Relaxed structures from a DFT study of these cases:
- Ru on Ni's site in NiSi (Pnma)
- Ru on Si's site in NiSi (Pnma)

They can include metastable forms and reference structures, such as a clean host or a free molecule. Learned potentials proposed many of the starting structures, and made any amorphous part.

A periodic cell (Ni95RuSi96), relaxed in r2SCAN:
192
Lattice="-10.2237 10.0283 0 10.2237 10.0283 0 0 -10.0283 -11.1466" pbc="T T T"
Si 0.908 -5.849 -10.681
Si -4.201 -2.507 -10.684
Si 0.911 -2.507 -10.677
Si 6.023 -2.507 -10.652
Si -9.308 0.834 -10.683
Si -4.197 0.839 -10.682
Si 0.908 0.835 -10.681
Si 6.03 0.833 -10.676
Si -4.194 4.182 -10.676
Si 0.915 4.18 -10.683
Si 6.026 4.175 -10.682
Si 0.92 7.521 -10.678
Ni -2.599 -4.176 -10.092
Ni 2.51 -4.188 -10.078
Ni -7.702 -0.836 -10.093
Ni -2.599 -0.838 -10.092
Ni 2.51 -0.826 -10.078
Ni 7.628 -0.839 -10.08
Ni -7.709 2.509 -10.093
Ni -2.595 2.509 -10.093
Ni 2.515 2.505 -10.093
Ni 7.628 2.506 -10.093
Ni 2.521 5.85 -10.093
Ni -2.596 5.853 -10.08
Ni -0.041 -7.524 -9.414
Ni -0.042 -4.177 -9.411
Ni -5.151 -0.834 -9.418
Ni -0.042 -0.837 -9.411
Ni 5.072 -0.82 -9.378
Ni -5.15 2.507 -9.412
Ni -0.041 2.51 -9.414
Ni 5.074 2.507 -9.412
Ni -5.152 5.834 -9.378
Ni -0.037 5.849 -9.411
Ni 5.073 5.848 -9.418
Ni -0.037 9.194 -9.411
Si -1.64 -5.849 -8.827
Si -1.643 -2.507 -8.82
Si 3.477 -2.507 -8.829
Si -6.757 0.838 -8.827
Si -1.64 0.835 -8.827
Si 3.467 0.845 -8.81
Si 8.581 0.836 -8.821
Si -6.757 4.169 -8.81
Si -1.642 4.179 -8.821
Si 3.467 4.176 -8.827
Si -1.639 7.521 -8.82
Si 3.471 7.521 -8.823
Si 1.642 -4.181 -7.891
Si -3.473 -0.837 -7.894
Si 1.642 -0.833 -7.891
Si -8.585 2.506 -7.896
Si -3.466 2.507 -7.899
Si 1.638 2.508 -7.896
Si 6.758 2.508 -7.899
Si -3.466 5.844 -7.882
Si 1.642 5.851 -7.896
Si 6.75 5.851 -7.894
Si -3.466 9.199 -7.882
Si 1.642 9.192 -7.896
Ni 0.04 -5.851 -7.308
Ni 0.043 -2.507 -7.308
Ni -5.072 0.842 -7.322
Ni 0.04 0.836 -7.308
Ni 5.153 0.844 -7.299
Ni -5.071 4.17 -7.299
Ni 0.038 4.179 -7.307
Ni 5.152 4.173 -7.322
Ni -5.074 7.521 -7.298
Ni 0.038 7.521 -7.306
Ni 5.149 7.521 -7.31
Ni 0.038 10.864 -7.307
Ni -2.52 -2.507 -6.624
Ni 2.599 -2.507 -6.629
Ni -2.51 0.835 -6.633
Ni 2.596 0.84 -6.62
Ni -7.628 4.174 -6.62
Ni -2.515 4.171 -6.621
Ni 2.592 4.178 -6.631
Ni 7.714 4.18 -6.633
Ni -2.519 7.521 -6.624
Ni 2.593 7.521 -6.628
Ni -2.515 10.871 -6.621
Ni 2.592 10.864 -6.631
Si -0.905 -4.177 -6.042
Si -0.905 -0.837 -6.042
Si 4.199 -0.833 -6.037
Si -6.028 2.501 -6.036
Si -0.912 2.506 -6.037
Si 4.196 2.513 -6.036
Si -6.025 5.847 -6.037
Si -0.92 5.848 -6.039
Si 4.197 5.843 -6.045
Si -0.92 9.194 -6.039
Si 4.197 9.2 -6.045
Si -0.912 12.537 -6.037
Si 0.921 -2.507 -5.11
Si -4.19 0.845 -5.131
Si 0.916 0.84 -5.11
Si -4.198 4.171 -5.107
Si 0.908 4.174 -5.114
Si 6.033 4.169 -5.131
Si -4.2 7.521 -5.105
Si 0.906 7.521 -5.111
Si 6.022 7.521 -5.095
Si -4.198 10.871 -5.107
Si 0.908 10.868 -5.114
Si 0.916 14.203 -5.11
Ni -2.581 -0.836 -4.532
Ni 2.522 -0.833 -4.518
Ni -2.593 2.503 -4.519
Ni 2.516 2.512 -4.518
Ni -7.701 5.847 -4.518
Ni -2.599 5.849 -4.518
Ni 2.499 5.842 -4.535
Ni 7.642 5.85 -4.532
Ni -2.599 9.194 -4.518
Ni 2.499 9.201 -4.535
Ni -2.593 12.539 -4.519
Ni 2.516 12.531 -4.518
Ni 5.075 5.805 -3.887
Ni 5.075 9.237 -3.887
Ni -0.028 -0.831 -3.845
Ni -5.149 2.497 -3.842
Ni -0.04 2.506 -3.839
Ni 5.074 2.517 -3.842
Ni -5.151 5.845 -3.838
Ni -0.051 5.844 -3.844
Ni -5.151 9.197 -3.838
Ni -0.051 9.198 -3.844
Ni -0.04 12.536 -3.839
Ni -0.028 15.874 -3.845
Si -1.638 0.831 -3.25
Si 3.474 0.843 -3.251
Si -6.75 4.171 -3.251
Si -1.646 4.175 -3.25
Si -6.751 7.521 -3.251
Si 3.436 7.521 -3.294
Si 8.604 7.521 -3.265
Si -1.646 10.867 -3.25
Si -1.638 14.211 -3.25
Si 3.462 4.186 -3.246
Si -1.643 7.521 -3.25
Si 3.462 10.857 -3.246
Si -3.471 2.498 -2.322
Si 1.641 2.509 -2.323
Si -3.473 5.848 -2.32
Si 1.627 5.84 -2.329
Si 6.775 5.846 -2.345
Si -8.58 9.193 -2.321
Si -3.473 9.194 -2.32
Si 1.627 9.203 -2.329
Si 6.775 9.196 -2.345
Si -3.471 12.544 -2.322
Si 1.641 12.533 -2.323
Si 1.644 15.878 -2.321
Ni 0.044 0.837 -1.733
Ni -5.072 4.167 -1.732
Ni 0.031 4.173 -1.733
Ni 5.152 4.183 -1.732
Ni -5.073 7.521 -1.733
Ni 0.039 7.521 -1.734
Ru 5.146 7.521 -1.738
Ni -5.072 10.876 -1.732
Ni 0.031 10.869 -1.733
Ni 5.152 10.859 -1.732
Ni 0.044 14.205 -1.733
Ni 0.042 17.55 -1.731
Ni -2.519 4.176 -1.054
Ni -7.625 7.521 -1.053
Ni -2.519 7.521 -1.053
Ni 2.547 7.521 -1.063
Ni -7.627 10.867 -1.053
Ni -2.519 10.866 -1.054
Ni 7.71 10.859 -1.051
Ni -2.513 14.211 -1.051
Ni 2.597 14.204 -1.053
Ni 2.589 4.18 -1.049
Ni 7.757 7.521 -1.049
Ni 2.589 10.863 -1.049
Si -0.917 2.503 -0.462
Si -6.024 5.845 -0.467
Si -0.917 5.849 -0.462
Si -6.024 9.198 -0.467
Si -0.917 9.194 -0.462
Si 9.312 9.195 -0.457
Si -6.026 12.545 -0.461
Si -0.917 12.54 -0.462
Si 4.197 12.525 -0.461
Si -0.912 15.876 -0.457
Si 4.191 5.829 -0.423
Si 4.191 9.213 -0.423

A periodic cell (Ni96RuSi95), relaxed in r2SCAN:
192
Lattice="-10.2237 10.0283 0 10.2237 10.0283 0 0 -10.0283 -11.1466" pbc="T T T"
Si 0.903 -5.855 -10.664
Si -4.191 -2.507 -10.674
Si 0.945 -2.507 -10.704
Si 6.023 -2.507 -10.742
Si -9.313 0.815 -10.675
Si -4.183 0.833 -10.673
Si 0.903 0.841 -10.664
Si 6.018 0.853 -10.68
Si -4.206 4.162 -10.68
Si 0.91 4.199 -10.675
Si 6.041 4.182 -10.673
Si 0.896 7.521 -10.722
Ni -2.584 -4.166 -10.083
Ni 2.53 -4.185 -10.111
Ni -7.707 -0.859 -10.093
Ni -2.584 -0.848 -10.083
Ni 2.53 -0.829 -10.111
Ni 7.617 -0.838 -10.102
Ni -7.719 2.484 -10.075
Ni -2.592 2.509 -10.093
Ni 2.505 2.531 -10.075
Ni 7.631 2.506 -10.093
Ni -2.606 5.852 -10.102
Ni 2.516 5.873 -10.093
Ni -0.035 -7.537 -9.409
Ni -0.033 -4.163 -9.416
Ni -0.033 -0.851 -9.416
Ni -5.137 -0.83 -9.41
Ni 5.073 -0.848 -9.445
Ni -5.157 2.489 -9.397
Ni -0.035 2.523 -9.409
Ni 5.067 2.526 -9.397
Ni 5.087 5.844 -9.41
Ni -5.15 5.863 -9.445
Ni -0.045 5.869 -9.418
Ni -0.045 9.174 -9.418
Si -1.632 -5.85 -8.835
Si -1.65 -2.507 -8.784
Si 3.473 -2.507 -8.842
Si -6.756 0.81 -8.808
Si -1.632 0.835 -8.835
Si 3.476 0.841 -8.836
Si 8.579 0.827 -8.829
Si -6.748 4.173 -8.836
Si -1.645 4.187 -8.829
Si 3.468 4.204 -8.808
Si -1.654 7.521 -8.826
Si 3.488 7.521 -8.805
Si 1.653 -4.179 -7.912
Si -3.467 -0.858 -7.859
Si 1.653 -0.836 -7.912
Si -8.573 2.481 -7.88
Si -3.473 2.506 -7.902
Si 1.651 2.533 -7.88
Si 6.751 2.509 -7.902
Si -3.478 5.851 -7.908
Si 1.641 5.872 -7.895
Si 6.756 5.872 -7.859
Si -3.478 9.191 -7.908
Si 1.641 9.171 -7.895
Ni 0.055 -5.861 -7.323
Ni 0.057 -2.507 -7.313
Ni -5.07 0.811 -7.299
Ni 0.055 0.846 -7.323
Ni 5.148 0.834 -7.312
Ni -5.075 4.18 -7.312
Ni 0.038 4.197 -7.314
Ni 5.153 4.203 -7.299
Ni -5.071 7.521 -7.314
Ni 0.029 7.521 -7.302
Ni 5.158 7.521 -7.332
Ni 0.038 10.846 -7.314
Ni -2.493 0.856 -6.655
Ni 7.73 4.158 -6.655
Ni -2.526 -2.507 -6.573
Ni 2.607 -2.507 -6.638
Ni 2.6 0.831 -6.638
Ni -7.624 4.183 -6.638
Ni -2.525 4.18 -6.632
Ni 2.615 4.216 -6.62
Ni -2.521 7.521 -6.629
Ni 2.604 7.521 -6.61
Ni 2.615 10.826 -6.62
Ni -2.525 10.862 -6.632
Si -0.897 -4.183 -6.063
Si -0.897 -0.831 -6.063
Si -6.039 2.498 -6.054
Si 4.184 2.516 -6.054
Si 4.203 -0.834 -6.04
Si -0.899 2.52 -6.047
Si -6.021 5.848 -6.04
Si -0.917 5.854 -6.032
Si -0.917 9.188 -6.032
Si -0.899 12.522 -6.047
Si 4.309 5.945 -5.923
Si 4.309 9.097 -5.923
Si -4.17 0.852 -5.153
Si 6.054 4.162 -5.153
Si 0.93 -2.507 -5.12
Si 0.907 0.826 -5.124
Si -4.203 4.16 -5.108
Si 0.91 4.17 -5.122
Si -4.197 7.521 -5.111
Si 0.936 7.521 -5.092
Si -4.203 10.882 -5.108
Si 0.91 10.872 -5.122
Si 0.907 14.217 -5.124
Ru 5.815 7.521 -4.693
Ni -2.53 -0.709 -4.554
Ni 7.694 5.723 -4.554
Ni 2.523 -0.831 -4.525
Ni -2.582 2.514 -4.524
Ni 2.5 2.464 -4.532
Ni -7.7 5.845 -4.525
Ni -2.597 5.843 -4.516
Ni 2.491 5.795 -4.52
Ni -2.597 9.2 -4.516
Ni 2.491 9.248 -4.52
Ni -2.582 12.529 -4.524
Ni 2.5 12.578 -4.532
Ni -0.027 -0.846 -3.858
Ni -0.027 15.888 -3.858
Ni -5.148 2.471 -3.846
Ni -0.041 2.502 -3.843
Ni 5.076 2.543 -3.846
Ni -5.146 5.845 -3.842
Ni -0.045 5.847 -3.838
Ni -5.146 9.197 -3.842
Ni -0.045 9.196 -3.838
Ni -0.041 12.54 -3.843
Ni 4.951 5.479 -3.717
Ni 4.951 9.563 -3.717
Si 3.578 7.521 -3.455
Si 8.473 7.521 -3.391
Si -6.744 7.521 -3.253
Si -1.639 7.521 -3.252
Si 3.48 0.833 -3.244
Si -1.622 0.853 -3.235
Si 3.359 4.067 -3.183
Si -6.744 4.181 -3.244
Si -1.633 4.179 -3.244
Si -1.633 10.864 -3.244
Si 3.359 10.975 -3.183
Si -1.622 14.189 -3.235
Si 6.737 5.827 -2.411
Si 6.737 9.215 -2.411
Si -3.455 2.511 -2.318
Si 1.614 2.474 -2.301
Si -3.47 5.848 -2.32
Si 1.664 5.859 -2.34
Si -8.594 9.17 -2.333
Si -3.47 9.195 -2.32
Si 1.664 9.184 -2.34
Si -3.455 12.531 -2.318
Si 1.614 12.569 -2.301
Si 1.63 15.901 -2.333
Ni 5.174 7.521 -1.836
Ni -0.019 17.55 -1.783
Ni 0.04 0.817 -1.724
Ni 5.133 4.09 -1.678
Ni -5.071 4.173 -1.728
Ni 0.04 4.178 -1.723
Ni -5.065 7.521 -1.729
Ni 0.057 7.521 -1.744
Ni -5.071 10.869 -1.728
Ni 0.04 10.864 -1.723
Ni 5.133 10.952 -1.678
Ni 0.04 14.225 -1.724
Ni -7.625 7.521 -1.06
Ni -2.511 7.521 -1.054
Ni 2.62 7.521 -1.091
Ni 7.686 7.521 -1.116
Ni 7.706 10.851 -1.054
Ni -2.518 14.22 -1.054
Ni -2.511 4.187 -1.049
Ni 2.574 4.159 -1.028
Ni -7.635 10.829 -1.048
Ni -2.511 10.856 -1.049
Ni 2.574 10.883 -1.028
Ni 2.588 14.241 -1.048
Si -0.918 2.498 -0.462
Si 4.204 5.845 -0.515
Si -6.014 5.854 -0.453
Si -0.905 5.858 -0.461
Si -6.014 9.189 -0.453
Si -0.905 9.185 -0.461
Si 4.204 9.198 -0.515
Si 9.29 9.174 -0.475
Si -0.918 12.544 -0.462
Si -0.934 15.897 -0.475
Si -6.046 12.497 -0.427
Si 4.178 12.574 -0.427
